Relaxed structures: amorphous Si93Li7 oxide

A learned potential made each cell by melting and quenching, and DFT then relaxed it at 0 K.

A cell of the glass, with its volume free (Li4O66Si32), relaxed in r2SCAN+rVV10:
102
Lattice="11.5523 0 0 0 11.5523 0 0 0 11.5523" pbc="T T T"
O 7.718 2.612 0.046
O 5.981 8.869 0.039
O 9.813 11.197 0.269
Si 9.286 2.688 0.602
Si 4.422 5.112 0.654
O 8.501 6.511 0.691
O 1.18 7.053 0.734
Si 6.338 3.095 0.783
O 3.581 8.105 0.814
O 5.47 6.351 0.915
Si 6.18 0.188 1.101
O 9.643 4.162 1.109
Si 5.176 7.932 1.094
O 5.734 1.714 1.332
O 7.63 11.284 1.638
Si 9.223 0.069 1.711
Si 9.282 5.592 1.785
O 5.072 10.883 1.843
O 9.389 1.684 1.882
O 6.689 4.065 1.997
O 3.802 4.507 2.027
O 10.651 6.323 2.119
Si 0.666 6.598 2.198
O 5.543 8.451 2.586
O 1.425 5.281 2.737
O 10.037 10.823 2.865
Si 5.018 9.899 3.114
O 8.421 5.45 3.161
O 0.849 7.829 3.248
Si 2.754 4.526 3.282
Si 6.947 4.799 3.399
O 3.439 9.797 3.373
O 5.861 5.957 3.733
O 1.096 10.855 3.747
O 2.409 3.087 3.886
O 7.708 0.913 4.136
Si 11.073 10.797 4.101
O 3.343 0.709 4.314
Si 2.626 10.829 4.312
O 5.873 10.458 4.365
O 6.911 3.606 4.51
O 3.405 5.424 4.466
Si 0.24 7.958 4.737
Si 4.707 6.255 4.872
O 10.871 9.336 4.881
O 10.722 6.772 4.959
O 10.725 0.464 5.096
Si 2.88 2.084 5.131
Si 7.378 2.188 5.129
O 4.123 7.751 5.231
Si 6.91 11.406 5.183
O 1.51 1.489 5.845
O 1.46 7.874 5.798
O 2.767 10.091 5.768
O 6.298 1.232 5.981
O 8.287 6.496 5.951
Li 9.078 9.265 5.992
O 8.59 2.504 6.113
O 3.895 2.705 6.13
Si 2.944 8.507 6.091
O 10.171 4.545 6.219
O 5.541 5.776 6.174
Si 9.88 6.114 6.162
O 7.826 10.559 6.159
Si 0.103 0.961 6.35
Si 6.905 6.289 6.838
Si 9.734 3.188 7.002
O 10.944 2.156 7.152
Li 5.255 2.496 7.337
O 0.161 11.17 7.266
O 10.47 6.839 7.495
O 6.553 7.753 7.461
O 3.305 8.384 7.667
O 7.296 5.236 7.939
Li 8.133 11.072 7.973
O 8.872 8.728 8.2
O 9.196 3.549 8.462
Si 10.21 7.88 8.692
Si 7.349 8.392 8.695
Si 0.408 10.526 8.722
O 11.325 9.017 8.818
O 6.635 2.867 8.904
Si 7.706 4.025 8.938
O 1.98 10.308 8.938
Si 2.974 9.062 9.101
O 6.732 9.801 9.168
O 8.772 0.395 9.44
O 4.26 9.726 9.812
O 11.402 11.528 9.833
Li 7.238 1.393 9.877
O 7.364 7.374 9.94
O 9.881 7.015 10.024
O 2.344 7.905 10.047
O 8.083 4.885 10.296
Si 9.997 0.52 10.435
Si 5.709 9.959 10.433
Si 8.471 6.41 10.633
O 10.191 2.083 10.967
O 6.031 11.444 11.029
O 3.238 5.726 11.28
O 5.245 3.919 11.464
Si 2.562 7.201 11.476

A cell of the glass, with its volume free (Li2O65Si32), relaxed in r2SCAN+rVV10:
99
Lattice="11.2965 0 0 0 11.2965 0 0 0 11.2965" pbc="T T T"
O 2.169 8.001 0.021
O 4.805 3.951 0.306
Si 2.128 6.414 0.284
O 7.666 8.966 0.46
O 7.559 0.279 0.696
O 5.301 7.902 0.663
O 7.07 2.852 0.805
O 9.559 2.034 0.851
Si 2.062 9.354 0.903
O 3.351 5.857 1.21
O 0.796 6.084 1.178
Si 8.051 1.685 1.312
O 2.466 3.358 1.462
Si 3.806 4.315 1.498
Si 7.345 10.19 1.467
O 0.642 9.361 1.725
O 3.317 9.261 1.935
Si 4.848 8.758 1.987
O 5.816 10.06 2.009
O 11.256 3.157 2.643
O 8.332 10.129 2.733
Si 1.579 3.329 2.821
Si 0.727 6.04 2.801
O 7.941 1.53 2.917
O 4.416 4.09 2.986
O 10.49 5.632 3.22
Si 0.376 8.91 3.27
O 8.685 3.91 3.422
O 1.677 4.871 3.421
O 5.062 7.918 3.375
O 1.072 7.452 3.468
Si 10.294 4.043 3.614
O 7.686 7.741 3.667
O 2.137 2.192 3.801
O 10.149 8.758 3.821
Li 8.679 6.049 3.997
Si 8.571 9.125 3.955
Si 7.904 2.616 4.104
O 6.157 5.589 4.056
O 1.194 9.963 4.142
Si 6.217 7.198 4.239
Si 5.311 4.217 4.332
O 6.386 3.02 4.427
O 10.601 3.864 5.174
Si 1.708 1.739 5.307
O 8.061 9.795 5.342
O 8.715 2.133 5.397
O 0.127 1.635 5.458
O 2.444 0.326 5.64
Si 1.678 10.201 5.645
O 4.476 4.146 5.739
O 6.253 7.394 5.835
O 8.677 6.214 5.856
Si 10.14 2.42 6.207
O 2.587 8.989 6.23
O 2.268 2.855 6.314
Li 10.164 5.276 6.318
O 0.367 10.247 6.592
Si 7.56 6.899 6.747
Si 7.531 9.714 6.899
Si 3.631 3.418 6.95
O 5.914 9.767 7.097
O 10.066 1.197 7.353
O 9.878 3.611 7.418
O 8.079 8.289 7.455
O 2.337 6.686 7.584
O 4.423 2.228 7.722
Si 2.527 8.272 7.694
O 8.001 10.963 7.809
O 6.966 5.953 7.929
O 3.108 4.378 8.142
Si 0.451 10.136 8.202
O 0.411 5.08 8.344
Si 9.364 0.265 8.417
O 3.888 8.647 8.453
O 1.216 8.753 8.537
Si 5.132 9.674 8.516
Si 1.982 5.451 8.564
O 1.386 0.027 8.785
Si 10.329 4.315 8.796
O 10.272 10.249 8.804
O 4.605 11.143 8.9
Si 4.396 1.421 9.141
O 9.179 5.383 9.236
Si 7.566 5.59 9.383
O 6.085 9.074 9.677
O 9.238 1.098 9.802
O 6.855 4.245 9.899
O 3.002 1.585 9.99
O 10.604 3.351 10.049
O 5.598 1.974 10.063
O 2.149 5.706 10.146
Si 1.772 0.563 10.263
O 7.209 6.764 10.436
Si 10.303 1.912 10.721
O 0.458 1.23 10.926
Si 6.079 3.257 10.902
Si 6.547 8.147 10.912
O 2.202 10.641 11.247
